Relaxed point defects in Co2C (Pnnm)

Each is one defect in a periodic cell, named by the atoms that it adds and removes. Nearby atoms may have rearranged, and its site needn't be the most stable one. Unless it was free, the lattice is the bulk crystal's, which may come from another functional.

Cu in place of one Co atom (C32Co63Cu, net moment 0.1 μB), relaxed in r2SCAN:
96
Lattice="8.5854 0 5.7092 -8.5854 0 5.7092 0 -8.8207 -5.7092" pbc="T T T"
Co -1.03 -8.154 -4.293
C 0.005 -8.819 -2.861
C 4.295 -8.818 -2.852
Co 1.127 -7.283 -2.875
Co -1.104 -5.946 -2.858
C 0.004 -4.422 -2.856
Co -5.333 -8.126 -1.43
Co -1.028 -8.145 -1.432
Co 3.259 -8.145 -1.424
C -2.14 -6.615 -1.429
C 2.143 -6.62 -1.417
Co 1.035 -5.088 -1.426
Co -1.039 -3.749 -1.432
C -4.295 -8.805 0.001
C 4.297 -8.817 0.001
Co -3.181 -7.286 0.001
Co 1.108 -7.29 0.001
Co 5.41 -7.29 0.001
Co -5.42 -5.941 0.001
Co -1.112 -5.942 0.001
Co 3.185 -5.934 0.001
C -4.291 -4.416 0.001
C 0.001 -4.415 0.001
Co 1.114 -2.886 0.001
Co -1.131 -1.582 0.001
C -0.051 -0.103 0.001
Co -5.333 -8.126 1.432
Co -1.028 -8.145 1.434
Co 3.259 -8.145 1.426
C -2.14 -6.615 1.431
C 2.143 -6.62 1.419
C 6.449 -6.617 1.423
Co -3.26 -5.091 1.432
Co 1.035 -5.088 1.428
Co 5.339 -5.083 1.426
Co -5.327 -3.733 1.432
Co -1.039 -3.749 1.434
Co 3.266 -3.725 1.421
C -2.161 -2.222 1.434
C 2.159 -2.2 1.422
Co 1.02 -0.7 1.425
C -6.363 -6.546 1.48
Co 3.202 -5.924 2.81
C 4.305 -4.4 2.85
Co 5.402 -2.873 2.845
C 0.005 -8.819 2.863
C 4.295 -8.818 2.853
Co -3.173 -7.294 2.861
Co 1.127 -7.283 2.877
Co 5.412 -7.295 2.85
Co -5.383 -5.924 2.901
Co -1.104 -5.946 2.86
C -4.28 -4.4 2.862
C 0.004 -4.422 2.858
Co -3.184 -2.873 2.866
Co 1.109 -2.881 2.855
Co -5.41 -1.519 2.859
Co -1.118 -1.527 2.851
Co 3.176 -1.52 2.852
C 2.222 -6.545 4.231
Co -1.03 -8.154 4.295
C -2.136 -6.617 4.288
Co -3.246 -5.083 4.285
Co 1.047 -5.077 4.283
Co 5.326 -5.091 4.279
Co -5.319 -3.725 4.29
Co -1.027 -3.729 4.28
Co 3.258 -3.733 4.28
C -6.426 -2.2 4.289
C -2.142 -2.197 4.284
C 2.153 -2.196 4.282
C 6.425 -2.222 4.277
Co -3.262 -0.668 4.285
Co 1.035 -0.672 4.276
Co 5.325 -0.679 4.282
Cu 1.055 -7.303 5.71
Co -1.121 -5.906 5.71
C -4.281 -4.41 5.71
C 0.01 -4.396 5.71
Co -3.173 -2.877 5.71
Co 1.118 -2.874 5.71
Co 5.389 -2.888 5.71
Co -5.406 -1.511 5.71
Co -1.109 -1.525 5.71
Co 3.185 -1.526 5.71
C 0.004 -0.002 5.71
Co 1.046 -5.077 7.137
Co -1.027 -3.729 7.141
C -2.142 -2.197 7.136
C 2.153 -2.196 7.138
Co -3.262 -0.668 7.135
Co 1.035 -0.672 7.145
Co 5.325 -0.679 7.138
Co 1.109 -2.881 8.565
Co -1.118 -1.527 8.569
Co 1.02 -0.7 9.995

Cu in place of one C atom (C31Co64Cu), relaxed in r2SCAN:
96
Lattice="8.5854 0 5.7092 -8.5854 0 5.7092 0 -8.8207 -5.7092" pbc="T T T"
Co -1.215 -8.121 -3.988
C 0 -4.41 -2.855
Co 1.11 -7.27 -2.849
Co -1.123 -5.912 -2.846
Co -1.053 -3.759 -1.457
Co 3.257 -8.159 -1.421
Co -5.332 -8.148 -1.436
Co -1.053 -8.115 -1.391
C -2.15 -6.575 -1.417
C 2.149 -6.606 -1.417
Co 1.044 -5.064 -1.405
C -4.31 -8.813 0
Co -3.188 -7.281 0
Co 1.122 -7.294 0
Co 5.42 -7.295 0
Co -5.29 -5.966 0
Co 3.192 -5.95 0
Co -1.107 -5.911 0
C -4.293 -4.41 0
C -0.019 -4.363 0
C 4.293 -4.41 0
Co 1.058 -2.798 0
Co -1.22 -1.798 0
Cu 0 0 0
Co 3.257 -8.159 1.421
Co -5.332 -8.148 1.436
Co -1.053 -8.115 1.391
C -6.374 -6.568 1.45
C -2.15 -6.575 1.417
C 2.149 -6.606 1.417
C 6.409 -6.56 1.436
Co -3.253 -5.066 1.432
Co 1.044 -5.064 1.405
Co 5.33 -5.064 1.416
Co -5.332 -3.754 1.432
Co 3.255 -3.756 1.416
C -2.212 -2.253 1.45
C 2.176 -2.26 1.436
Co -1.053 -3.759 1.457
Co 1.215 -0.7 1.722
Co 1.11 -7.27 2.849
Co -3.242 -7.242 2.822
Co -1.123 -5.912 2.846
Co 3.187 -5.929 2.821
C 4.293 -4.41 2.844
Co 5.399 -2.892 2.821
Co -5.343 -1.579 2.822
Co 5.343 -7.242 2.887
Co -5.399 -5.929 2.888
C -4.293 -4.41 2.865
C 0 -4.41 2.855
Co -3.187 -2.892 2.888
Co 1.123 -2.909 2.863
Co -1.11 -1.551 2.86
Co 3.242 -1.579 2.887
C -4.293 0 2.855
C 0 0 2.928
C 4.293 0 2.855
Co -1.215 -8.121 3.988
C -2.176 -6.56 4.273
C 2.212 -6.568 4.259
Co -3.255 -5.064 4.293
Co 1.053 -5.062 4.252
Co 5.332 -5.066 4.277
Co -5.33 -3.756 4.293
Co -1.044 -3.756 4.304
Co 3.253 -3.754 4.277
C -6.409 -2.26 4.273
C 6.374 -2.253 4.259
C -2.149 -2.214 4.293
C 2.15 -2.246 4.292
Co -3.257 -0.662 4.288
Co 1.053 -0.705 4.319
Co 5.332 -0.673 4.273
Co 1.22 -7.023 5.709
Co -1.058 -6.023 5.709
C 0.019 -4.458 5.709
Co -3.192 -2.871 5.709
Co 1.107 -2.909 5.709
Co 5.29 -2.854 5.709
Co -5.42 -1.525 5.709
Co -1.122 -1.526 5.709
Co 3.188 -1.539 5.709
C 0 0 5.709
C 4.31 -0.007 5.709
Co -1.044 -3.756 7.114
C -2.149 -2.214 7.126
C 2.15 -2.246 7.126
Co -3.257 -0.662 7.13
Co 1.053 -0.705 7.1
Co 5.332 -0.673 7.145
Co 1.053 -5.062 7.167
C 0 0 8.49
Co 1.123 -2.909 8.555
Co -1.11 -1.551 8.558
Co 1.215 -0.7 9.697
